Relaxed structures from a DFT study of interstitial N at the 30° Shockley partial in Si (Fd-3m)

They can include metastable forms and reference structures, such as a clean host or a free molecule. Learned potentials proposed many of the starting structures, and made any amorphous part.

The defect in the perfect supercell (NSi576, charge +1), relaxed in r2SCAN:
577
Lattice="20.0042 -18.8602 0 20.0042 18.8602 0 0 0 15.3993" pbc="T T T"
Si 20.012 -16.49 0.007
Si 22.233 -15.711 0.002
Si 15.559 -13.353 0.007
Si 22.225 -13.355 -0.001
Si 17.782 -12.569 0.003
Si 11.113 -10.217 0.005
Si 17.778 -10.212 0
Si 13.334 -9.429 0.003
Si 13.335 -7.072 0.001
Si 8.893 -6.287 0.003
Si 15.556 -6.284 -0.002
Si 28.896 -6.28 -0.002
Si 8.895 -3.929 0.001
Si 22.226 -3.928 -0.001
Si 28.902 -3.922 0.008
Si 35.632 -3.879 0.047
Si 4.454 -3.142 0.005
Si 11.116 -3.141 -0.001
Si 24.45 -3.143 0.004
Si 4.452 -0.784 0.004
Si 24.451 -0.786 0.004
Si 37.81 -0.759 0.02
Si 31.12 -0.742 0.048
Si 0.021 0.016 0.011
Si 6.675 0.003 0
Si 26.674 -0.003 0.01
Si 33.351 0.017 0.03
Si 26.675 2.354 0.008
Si 33.345 2.371 0.019
Si 22.228 3.144 0.001
Si 28.898 3.135 0.013
Si 35.568 3.152 0.012
Si 22.228 5.502 -0.001
Si 28.897 5.495 0.008
Si 24.451 6.285 0.004
Si 31.117 6.286 0.009
Si 24.451 8.643 0.003
Si 26.674 9.428 0.005
Si 20.01 11.792 0.004
Si 26.676 11.786 0.004
Si 15.651 12.628 0.036
Si 22.234 12.576 0.004
Si 22.236 14.934 0.008
Si 17.837 15.751 0.03
Si 31.103 -3.084 0.108
Si 13.373 12.126 0.052
Si 14.406 8.761 1.83
Si 18.897 -15.71 1.932
Si 18.892 -13.354 1.929
Si 25.56 -13.357 1.918
Si 14.447 -12.569 1.933
Si 21.114 -12.57 1.924
Si 14.445 -10.212 1.929
Si 21.109 -10.213 1.922
Si 27.778 -10.214 1.911
Si 10.002 -9.431 1.93
Si 16.667 -9.427 1.925
Si 23.331 -9.429 1.918
Si 29.999 -9.423 1.905
Si 10.003 -7.073 1.928
Si 16.667 -7.07 1.923
Si 23.332 -7.072 1.917
Si 30.011 -7.069 1.917
Si 12.224 -6.286 1.925
Si 18.888 -6.283 1.921
Si 25.555 -6.286 1.916
Si 5.564 -3.93 1.93
Si 12.227 -3.928 1.923
Si 18.893 -3.926 1.921
Si 25.561 -3.928 1.929
Si 7.785 -3.142 1.926
Si 14.449 -3.14 1.921
Si 21.116 -3.141 1.924
Si 27.785 -3.144 1.938
Si 1.125 -0.778 1.936
Si 7.785 -0.784 1.924
Si 14.449 -0.782 1.918
Si 21.117 -0.783 1.923
Si 27.786 -0.785 1.937
Si 3.345 0.005 1.93
Si 10.007 0.005 1.92
Si 16.67 0.008 1.917
Si 23.34 0 1.928
Si 36.686 0.013 1.943
Si 3.339 2.362 1.926
Si 10.006 2.365 1.916
Si 16.669 2.367 1.91
Si 23.34 2.358 1.927
Si 36.679 2.369 1.938
Si 5.561 3.146 1.922
Si 18.893 3.149 1.919
Si 25.563 3.141 1.933
Si 12.227 3.158 1.909
Si 32.23 3.151 1.943
Si 12.224 5.522 1.9
Si 18.892 5.507 1.916
Si 25.563 5.498 1.93
Si 32.229 5.506 1.936
Si 7.778 6.29 1.913
Si 21.116 6.289 1.923
Si 27.786 6.282 1.934
Si 14.425 6.367 1.869
Si 21.117 8.646 1.922
Si 27.785 8.64 1.93
Si 23.341 9.43 1.927
Si 16.663 9.452 1.906
Si 23.344 11.787 1.929
Si 18.926 12.588 1.94
Si 25.567 12.572 1.93
Si 21.14 15.726 1.94
Si 32.212 -6.233 2.005
Si 32.23 -3.881 2.015
Si 34.467 -3.122 1.958
Si 34.462 -0.768 1.953
Si 30.002 0.021 1.969
Si 30.005 2.372 1.95
Si 16.711 11.803 1.957
Si 18.924 14.944 1.951
Si 22.225 -13.357 3.848
Si 24.448 -12.572 3.843
Si 24.444 -10.215 3.841
Si 19.999 -9.427 3.847
Si 26.666 -9.428 3.837
Si 19.998 -7.069 3.845
Si 26.665 -7.071 3.839
Si 15.555 -6.284 3.847
Si 22.221 -6.284 3.842
Si 28.886 -6.279 3.836
Si 15.56 -3.926 3.846
Si 22.226 -3.927 3.849
Si 11.117 -3.141 3.848
Si 17.782 -3.139 3.845
Si 11.117 -0.783 3.844
Si 17.783 -0.782 3.841
Si 6.675 0.002 3.85
Si 13.338 0.006 3.84
Si 20.006 0.003 3.847
Si 6.671 2.359 3.846
Si 13.336 2.366 3.833
Si 20.006 2.361 3.844
Si 8.893 3.145 3.841
Si 15.551 3.173 3.82
Si 8.891 5.503 3.837
Si 15.545 5.543 3.801
Si 22.229 5.501 3.849
Si 11.112 6.292 3.829
Si 17.778 6.296 3.836
Si 11.112 8.649 3.825
Si 17.774 8.651 3.833
Si 13.33 9.447 3.814
Si 20.002 9.434 3.843
Si 20.008 -16.498 3.856
Si 22.23 -15.714 3.851
Si 15.558 -13.354 3.858
Si 17.78 -12.569 3.853
Si 11.112 -10.215 3.856
Si 17.777 -10.212 3.85
Si 13.334 -9.428 3.853
Si 13.334 -7.071 3.85
Si 8.893 -6.287 3.853
Si 8.895 -3.929 3.851
Si 28.898 -3.923 3.866
Si 35.576 -3.917 3.876
Si 4.458 -3.142 3.857
Si 24.45 -3.142 3.854
Si 31.112 -3.112 3.924
Si 4.453 -0.784 3.854
Si 24.45 -0.785 3.855
Si 31.118 -0.763 3.893
Si 37.795 -0.777 3.866
Si 0.009 0.006 3.859
Si 26.673 -0.002 3.863
Si 33.344 0.012 3.876
Si 26.674 2.356 3.86
Si 33.343 2.367 3.868
Si 22.23 3.143 3.851
Si 28.893 3.148 3.875
Si 35.565 3.15 3.863
Si 28.894 5.503 3.865
Si 24.452 6.284 3.855
Si 31.117 6.288 3.861
Si 24.452 8.642 3.853
Si 26.676 9.424 3.857
Si 13.351 11.797 3.87
Si 20.023 11.79 3.861
Si 26.676 11.783 3.855
Si 15.571 12.589 3.864
Si 22.243 12.576 3.859
Si 22.243 14.933 3.863
Si 17.795 15.727 3.868
Si 29.999 -9.432 5.749
Si 16.668 2.37 5.747
Si 14.447 6.285 5.746
Si 14.453 8.638 5.729
Si 18.894 -15.714 5.781
Si 18.89 -13.357 5.777
Si 25.558 -13.361 5.767
Si 14.446 -12.571 5.783
Si 21.112 -12.572 5.772
Si 14.444 -10.214 5.779
Si 21.108 -10.215 5.77
Si 27.777 -10.219 5.758
Si 10.002 -9.432 5.782
Si 16.665 -9.427 5.775
Si 23.33 -9.43 5.765
Si 10.003 -7.074 5.778
Si 16.664 -7.07 5.772
Si 23.328 -7.073 5.766
Si 30.002 -7.076 5.753
Si 12.225 -6.286 5.776
Si 18.885 -6.282 5.768
Si 25.549 -6.285 5.762
Si 32.219 -6.277 5.763
Si 5.565 -3.931 5.781
Si 12.227 -3.928 5.773
Si 18.893 -3.924 5.772
Si 25.56 -3.929 5.781
Si 32.236 -3.923 5.827
Si 7.786 -3.144 5.777
Si 14.449 -3.14 5.77
Si 21.117 -3.14 5.775
Si 27.782 -3.142 5.79
Si 34.458 -3.136 5.799
Si 1.117 -0.784 5.783
Si 7.784 -0.787 5.774
Si 14.449 -0.782 5.765
Si 21.117 -0.783 5.774
Si 27.785 -0.786 5.79
Si 34.457 -0.78 5.797
Si 3.34 0.001 5.778
Si 10.005 -0.001 5.769
Si 16.669 0.01 5.76
Si 23.341 0 5.781
Si 30.005 0.006 5.817
Si 36.679 0.005 5.79
Si 3.335 2.358 5.775
Si 10.004 2.356 5.765
Si 23.34 2.357 5.779
Si 30.007 2.36 5.802
Si 36.676 2.361 5.786
Si 5.557 3.142 5.77
Si 12.225 3.143 5.76
Si 18.892 3.148 5.766
Si 25.564 3.139 5.787
Si 32.23 3.145 5.794
Si 12.225 5.499 5.751
Si 18.891 5.505 5.762
Si 25.563 5.497 5.782
Si 32.228 5.502 5.787
Si 7.776 6.284 5.761
Si 21.115 6.287 5.771
Si 27.787 6.278 5.794
Si 21.115 8.644 5.769
Si 27.786 8.637 5.786
Si 16.672 9.433 5.763
Si 23.339 9.428 5.776
Si 16.682 11.789 5.781
Si 23.347 11.786 5.783
Si 18.904 12.577 5.78
Si 25.568 12.571 5.781
Si 18.903 14.934 5.789
Si 21.125 15.719 5.784
Si 13.334 9.412 7.65
Si 13.348 11.766 7.642
Si 20.004 -16.503 7.705
Si 22.226 -15.718 7.7
Si 15.556 -13.359 7.707
Si 22.221 -13.361 7.697
Si 17.778 -12.573 7.702
Si 24.443 -12.577 7.691
Si 11.112 -10.218 7.707
Si 17.774 -10.215 7.699
Si 24.437 -10.221 7.688
Si 13.334 -9.43 7.704
Si 19.995 -9.429 7.694
Si 26.659 -9.436 7.68
Si 13.335 -7.072 7.701
Si 19.99 -7.071 7.692
Si 26.654 -7.08 7.683
Si 8.894 -6.288 7.704
Si 15.556 -6.283 7.698
Si 22.209 -6.284 7.686
Si 28.874 -6.291 7.668
Si 8.895 -3.931 7.701
Si 15.559 -3.925 7.696
Si 22.228 -3.927 7.701
Si 28.897 -3.935 7.713
Si 35.571 -3.929 7.716
Si 4.451 -3.145 7.704
Si 11.117 -3.144 7.698
Si 17.779 -3.135 7.694
Si 24.454 -3.143 7.708
Si 4.449 -0.788 7.702
Si 11.116 -0.788 7.694
Si 17.779 -0.775 7.691
Si 24.454 -0.787 7.708
Si 31.123 -0.796 7.738
Si 37.79 -0.785 7.713
Si 0.004 0 7.708
Si 6.671 -0.003 7.698
Si 13.338 -0.002 7.691
Si 20.004 0.004 7.697
Si 26.68 -0.008 7.72
Si 33.343 -0.002 7.723
Si 6.667 2.354 7.694
Si 13.338 2.354 7.683
Si 20.002 2.361 7.695
Si 26.677 2.35 7.715
Si 33.341 2.356 7.717
Si 8.89 3.137 7.689
Si 15.562 3.134 7.68
Si 22.226 3.144 7.701
Si 28.904 3.12 7.737
Si 35.563 3.143 7.711
Si 8.886 5.493 7.683
Si 15.567 5.485 7.664
Si 22.226 5.502 7.699
Si 28.9 5.484 7.722
Si 11.11 6.275 7.676
Si 17.783 6.286 7.689
Si 24.45 6.284 7.705
Si 31.117 6.284 7.712
Si 11.109 8.631 7.665
Si 17.786 8.644 7.687
Si 24.449 8.642 7.702
Si 20.008 9.43 7.696
Si 26.672 9.428 7.706
Si 20.009 11.787 7.704
Si 26.677 11.785 7.706
Si 15.563 12.575 7.701
Si 22.232 12.573 7.706
Si 22.233 14.93 7.708
Si 17.789 15.718 7.714
Si 31.12 -3.153 7.757
Si 32.199 -6.311 9.519
Si 14.467 8.594 9.548
Si 18.891 -15.719 9.63
Si 18.887 -13.361 9.626
Si 25.551 -13.368 9.615
Si 14.445 -12.576 9.632
Si 21.108 -12.576 9.621
Si 14.444 -10.217 9.628
Si 21.102 -10.219 9.618
Si 27.763 -10.232 9.602
Si 10.002 -9.431 9.631
Si 16.666 -9.429 9.624
Si 23.321 -9.435 9.611
Si 10.004 -7.073 9.629
Si 16.666 -7.071 9.623
Si 23.308 -7.077 9.609
Si 29.98 -7.103 9.579
Si 12.225 -6.286 9.626
Si 18.887 -6.282 9.62
Si 25.522 -6.289 9.594
Si 5.561 -3.931 9.629
Si 12.227 -3.928 9.624
Si 18.89 -3.923 9.62
Si 25.567 -3.934 9.635
Si 27.801 -3.159 9.649
Si 7.783 -3.146 9.626
Si 14.449 -3.14 9.622
Si 21.114 -3.14 9.623
Si 34.456 -3.149 9.643
Si 1.115 -0.787 9.631
Si 7.781 -0.789 9.623
Si 14.449 -0.782 9.619
Si 21.115 -0.783 9.623
Si 27.795 -0.802 9.647
Si 34.455 -0.792 9.646
Si 3.337 -0.003 9.627
Si 10.004 -0.005 9.619
Si 16.67 0.006 9.62
Si 23.338 0 9.629
Si 36.677 -0.003 9.638
Si 3.332 2.354 9.624
Si 10.001 2.35 9.613
Si 16.669 2.365 9.616
Si 23.338 2.358 9.628
Si 36.673 2.355 9.635
Si 5.554 3.137 9.619
Si 12.224 3.132 9.609
Si 18.892 3.146 9.62
Si 25.562 3.14 9.634
Si 32.23 3.135 9.643
Si 12.224 5.485 9.597
Si 18.892 5.503 9.618
Si 25.561 5.498 9.631
Si 32.227 5.495 9.636
Si 14.453 6.25 9.587
Si 7.77 6.273 9.607
Si 21.116 6.287 9.624
Si 27.784 6.283 9.636
Si 21.117 8.645 9.623
Si 27.784 8.641 9.631
Si 9.983 9.405 9.584
Si 16.673 9.426 9.612
Si 23.34 9.429 9.627
Si 16.671 11.785 9.628
Si 23.342 11.786 9.63
Si 18.896 12.573 9.629
Si 25.565 12.572 9.629
Si 18.899 14.931 9.636
Si 21.122 15.716 9.633
Si 32.244 -3.964 9.676
Si 30.035 -0.067 9.696
Si 30.022 2.312 9.667
Si 13.394 11.66 11.328
Si 22.224 -15.722 11.549
Si 22.216 -13.366 11.546
Si 24.437 -12.585 11.539
Si 17.775 -10.216 11.549
Si 24.422 -10.23 11.535
Si 26.64 -9.452 11.523
Si 19.997 -9.429 11.545
Si 19.996 -7.071 11.546
Si 26.598 -7.098 11.515
Si 15.556 -6.284 11.548
Si 22.218 -6.286 11.544
Si 28.801 -6.312 11.46
Si 15.559 -3.926 11.547
Si 22.224 -3.929 11.548
Si 11.116 -3.142 11.549
Si 17.781 -3.139 11.547
Si 11.116 -0.785 11.546
Si 17.781 -0.781 11.545
Si 6.67 -0.006 11.548
Si 13.338 0.003 11.544
Si 20.004 0.003 11.548
Si 6.664 2.35 11.544
Si 13.336 2.361 11.539
Si 20.004 2.361 11.546
Si 8.887 3.13 11.539
Si 15.556 3.153 11.542
Si 8.877 5.484 11.532
Si 15.555 5.514 11.537
Si 22.227 5.502 11.55
Si 11.104 6.255 11.522
Si 17.781 6.29 11.542
Si 11.09 8.606 11.499
Si 17.782 8.647 11.541
Si 13.335 9.322 11.462
Si 20.006 9.433 11.548
Si 20.002 -16.505 11.554
Si 15.554 -13.364 11.556
Si 17.777 -12.575 11.552
Si 11.113 -10.217 11.555
Si 13.334 -9.43 11.553
Si 13.335 -7.072 11.551
Si 8.893 -6.287 11.553
Si 28.914 -3.965 11.582
Si 8.894 -3.929 11.551
Si 35.565 -3.923 11.568
Si 4.451 -3.145 11.553
Si 24.448 -3.144 11.553
Si 31.158 -0.905 11.636
Si 4.448 -0.789 11.552
Si 24.451 -0.787 11.554
Si 37.789 -0.786 11.562
Si 0.004 -0.002 11.557
Si 26.676 -0.006 11.562
Si 33.346 -0.018 11.577
Si 33.337 2.345 11.566
Si 26.675 2.352 11.559
Si 22.227 3.144 11.552
Si 28.898 3.134 11.567
Si 35.561 3.137 11.561
Si 28.897 5.494 11.56
Si 24.45 6.285 11.555
Si 31.117 6.285 11.559
Si 24.451 8.643 11.553
Si 26.674 9.428 11.555
Si 20.009 11.789 11.553
Si 26.675 11.786 11.554
Si 15.563 12.579 11.561
Si 22.232 12.574 11.554
Si 22.234 14.931 11.556
Si 17.79 15.715 11.564
Si 31.197 -3.333 11.705
Si 31.97 -6.664 13.027
Si 29.779 -7.193 13.401
Si 14.434 8.685 13.443
Si 9.938 9.327 13.425
Si 18.902 -15.707 13.48
Si 18.893 -13.352 13.477
Si 25.54 -13.379 13.466
Si 14.446 -12.573 13.481
Si 21.115 -12.57 13.472
Si 27.72 -10.265 13.45
Si 14.445 -10.216 13.477
Si 21.108 -10.214 13.47
Si 10.002 -9.431 13.479
Si 16.667 -9.429 13.475
Si 23.33 -9.431 13.466
Si 10.003 -7.073 13.477
Si 16.666 -7.071 13.473
Si 23.328 -7.074 13.469
Si 12.225 -6.286 13.475
Si 18.888 -6.284 13.471
Si 25.549 -6.288 13.466
Si 5.562 -3.929 13.479
Si 12.227 -3.928 13.473
Si 18.892 -3.926 13.472
Si 25.559 -3.932 13.477
Si 27.784 -3.151 13.484
Si 7.784 -3.143 13.476
Si 14.448 -3.14 13.472
Si 21.115 -3.141 13.473
Si 34.541 -3.084 13.519
Si 1.116 -0.785 13.482
Si 7.783 -0.785 13.473
Si 14.449 -0.782 13.469
Si 21.116 -0.784 13.473
Si 27.789 -0.793 13.487
Si 34.481 -0.741 13.504
Si 3.337 -0.004 13.477
Si 10.005 0.002 13.471
Si 16.67 0.007 13.47
Si 23.339 0 13.478
Si 30.015 -0.019 13.501
Si 36.703 0.023 13.493
Si 30.013 2.345 13.486
Si 3.329 2.351 13.475
Si 10.003 2.36 13.467
Si 16.669 2.367 13.467
Si 23.339 2.357 13.477
Si 36.685 2.374 13.486
Si 5.55 3.129 13.47
Si 12.225 3.148 13.464
Si 18.892 3.148 13.471
Si 25.562 3.141 13.482
Si 32.231 3.141 13.489
Si 12.222 5.508 13.457
Si 18.892 5.506 13.469
Si 25.562 5.498 13.479
Si 32.229 5.5 13.484
Si 7.756 6.25 13.459
Si 14.436 6.315 13.46
Si 21.116 6.289 13.474
Si 27.785 6.282 13.483
Si 21.117 8.646 13.473
Si 27.785 8.641 13.48
Si 16.669 9.438 13.463
Si 23.34 9.43 13.477
Si 16.674 11.792 13.484
Si 23.343 11.788 13.479
Si 18.899 12.581 13.477
Si 25.565 12.573 13.479
Si 18.904 14.938 13.489
Si 21.126 15.719 13.482
Si 32.397 -3.963 13.776
N 32.66 -5.67 14.214
Si 13.27 9.647 15.271
Si 24.447 -12.573 15.394
Si 24.44 -10.216 15.392
Si 19.999 -9.428 15.396
Si 26.663 -9.434 15.388
Si 19.998 -7.071 15.396
Si 26.668 -7.074 15.388
Si 22.22 -6.285 15.394
Si 15.559 -3.927 15.396
Si 17.781 -3.139 15.396
Si 11.116 -0.783 15.395
Si 17.782 -0.781 15.394
Si 13.338 0.004 15.393
Si 20.005 0.003 15.397
Si 6.672 2.362 15.396
Si 13.337 2.363 15.388
Si 20.005 2.361 15.395
Si 8.896 3.152 15.391
Si 15.555 3.159 15.388
Si 8.893 5.513 15.386
Si 15.552 5.522 15.379
Si 11.117 6.315 15.376
Si 17.779 6.296 15.391
Si 11.104 8.686 15.364
Si 17.78 8.653 15.39
Si 20.005 9.435 15.397
